Relaxed crystal structures

GdAuAl (Pnma), relaxed in r2SCAN:
{"group": "Pnma", "cell": {"a": 7.286, "b": 4.488, "c": 7.767}, "sites": [["Gd", "4c", 0.991, 0.25, 0.1972], ["Al", "4c", 0.3274, 0.25, 0.9208], ["Au", "4c", 0.2097, 0.25, 0.5936]]}

GdPtAu (Pnma), relaxed in r2SCAN:
{"group": "Pnma", "cell": {"a": 7.201, "b": 3.984, "c": 8.723}, "sites": [["Gd", "4c", 0.9373, 0.25, 0.1913], ["Au", "4c", 0.3715, 0.25, 0.9309], ["Pt", "4c", 0.2745, 0.25, 0.623]]}

GdPdPt (Pnma), relaxed in r2SCAN:
{"group": "Pnma", "cell": {"a": 7.143, "b": 3.962, "c": 8.454}, "sites": [["Gd", "4c", 0.9461, 0.25, 0.1901], ["Pd", "4c", 0.3828, 0.25, 0.9284], ["Pt", "4c", 0.2658, 0.25, 0.6158]]}

GdPtBe (Pnma), relaxed in r2SCAN:
{"group": "Pnma", "cell": {"a": 6.854, "b": 4.115, "c": 7.558}, "sites": [["Gd", "4c", 0.9992, 0.25, 0.1963], ["Be", "4c", 0.3287, 0.25, 0.9231], ["Pt", "4c", 0.1925, 0.25, 0.5794]]}

GdPtAu (Pnma), relaxed in r2SCAN:
{"group": "Pnma", "cell": {"a": 7.326, "b": 3.964, "c": 8.696}, "sites": [["Gd", "4c", 0.9312, 0.25, 0.2189], ["Pt", "4c", 0.3731, 0.25, 0.9094], ["Au", "4c", 0.2784, 0.25, 0.5984]]}

GdPt2 (Pnma), relaxed in r2SCAN:
{"group": "Pnma", "cell": {"a": 7.174, "b": 4, "c": 8.356}, "sites": [["Gd", "4c", 0.9504, 0.25, 0.1905], ["Pt", "4c", 0.3785, 0.25, 0.926], ["Pt", "4c", 0.2606, 0.25, 0.6162]]}

GdPtAg (Pnma), relaxed in r2SCAN:
{"group": "Pnma", "cell": {"a": 7.171, "b": 4.018, "c": 8.717}, "sites": [["Gd", "4c", 0.9395, 0.25, 0.1847], ["Ag", "4c", 0.3772, 0.25, 0.9388], ["Pt", "4c", 0.2737, 0.25, 0.6281]]}

GdPtGa (Pnma), relaxed in r2SCAN:
{"group": "Pnma", "cell": {"a": 7.015, "b": 4.431, "c": 7.646}, "sites": [["Gd", "4c", 0.983, 0.25, 0.1966], ["Ga", "4c", 0.3311, 0.25, 0.9242], ["Pt", "4c", 0.2188, 0.25, 0.5982]]}
